Relaxed structures: Fm-3m LaH2(110) on Pm-3m UO3(110)

1 cell of LaH2(110) on 1 of UO3(110), with [1-10] along [001]; the film is strained by +3.4% and +3.4% in the plane and −1.3% along its normal. The learned potential PET-MAD placed the film on the substrate, for up to three pairs of terminations. DFT then relaxed up to 6 Å on each side of the interface, with the rest of the substrate held and the rest of the film rigid, and the same atoms of each slab alone.

The interface (12 H, 6 La, 21 O and 7 U atoms), relaxed in r2SCAN+rVV10:
46
Lattice="4.1305 0 0 0 5.8415 0 0 0 43.2" pbc="T T F"
O 0.008 1.126 6.653
O 2.064 5.704 8.036
U 4.129 0.079 8.11
O 0.008 1.823 9.535
O 0 4.758 9.604
U 0.01 2.991 11.07
O 2.076 3.081 11.067
O 0 1.46 12.509
O 0 4.381 12.509
U 0 0 13.97
O 2.065 0 13.97
O 0 1.46 15.43
O 0 4.381 15.43
U 0 2.921 16.89
O 2.065 2.921 16.89
O 0 1.46 18.351
O 0 4.381 18.351
U 0 0 19.811
O 2.065 0 19.811
O 0 1.46 21.271
O 0 4.381 21.271
U 0.046 2.919 22.704
O 2.119 3.048 22.945
O 4.067 1.394 24.335
O 0.075 4.318 24.499
U 2.748 5.723 25.05
H 2.038 1.595 26.146
O 2.108 4.221 26.446
La 0.075 2.788 26.477
O 3.905 0.334 26.82
La 1.939 5.647 28.392
H 1.595 2.243 28.523
H 4.032 4.094 28.589
H 4.022 0.432 29.645
H 2.013 4.155 30.441
La 0 2.621 30.475
H 2.02 1.31 30.633
H 4.098 1.196 32.439
H 4.099 4.136 32.441
La 2.038 5.588 32.44
H 2.032 1.279 34.407
H 2.029 4.055 34.405
La 4.1 2.666 34.467
La 2.042 5.591 36.132
H 4.101 1.054 36.357
H 4.105 4.28 36.353

The slab of Pm-3m UO3(110) alone (21 O and 7 U atoms), relaxed in r2SCAN+rVV10:
28
Lattice="4.1305 0 0 0 5.8415 0 0 0 33.6" pbc="T T F"
O 0.008 1.126 6.557
O 2.064 5.704 7.941
U 4.129 0.079 8.015
O 0.008 1.823 9.439
O 0 4.758 9.508
U 0.01 2.991 10.975
O 2.076 3.081 10.971
O 0 1.46 12.414
O 0 4.381 12.414
U 0 0 13.874
O 2.065 0 13.874
O 0 1.46 15.335
O 0 4.381 15.335
U 0 2.921 16.795
O 2.065 2.921 16.795
O 0 1.46 18.255
O 0 4.381 18.255
U 0 0 19.716
O 2.065 0 19.716
O 0 1.46 21.176
O 0 4.381 21.176
O 2.065 2.849 22.643
U 0 2.881 22.637
O 0 4.215 24.06
O 0 1.292 24.198
U 4.13 5.812 25.6
O 2.065 0.208 25.756
O 0 4.604 26.918

The strained slab of Fm-3m LaH2(110) alone (12 H and 6 La atoms), relaxed in r2SCAN+rVV10:
18
Lattice="4.1305 0 0 0 5.8415 0 0 0 23.04" pbc="T T F"
H 2.367 1.19 6.657
H 2.367 3.806 6.655
La 0.301 2.498 6.806
La 2.365 5.418 8.542
H 0.3 0.979 8.569
H 0.3 4.016 8.569
H 2.366 1.053 10.548
H 2.366 3.941 10.548
La 0.301 2.496 10.554
H 0.299 1.025 12.5
H 0.3 3.965 12.502
La 2.369 5.416 12.501
H 2.364 1.108 14.468
La 0.301 2.494 14.528
H 2.36 3.884 14.466
La 2.374 5.42 16.193
H 0.302 0.883 16.418
H 0.306 4.108 16.415
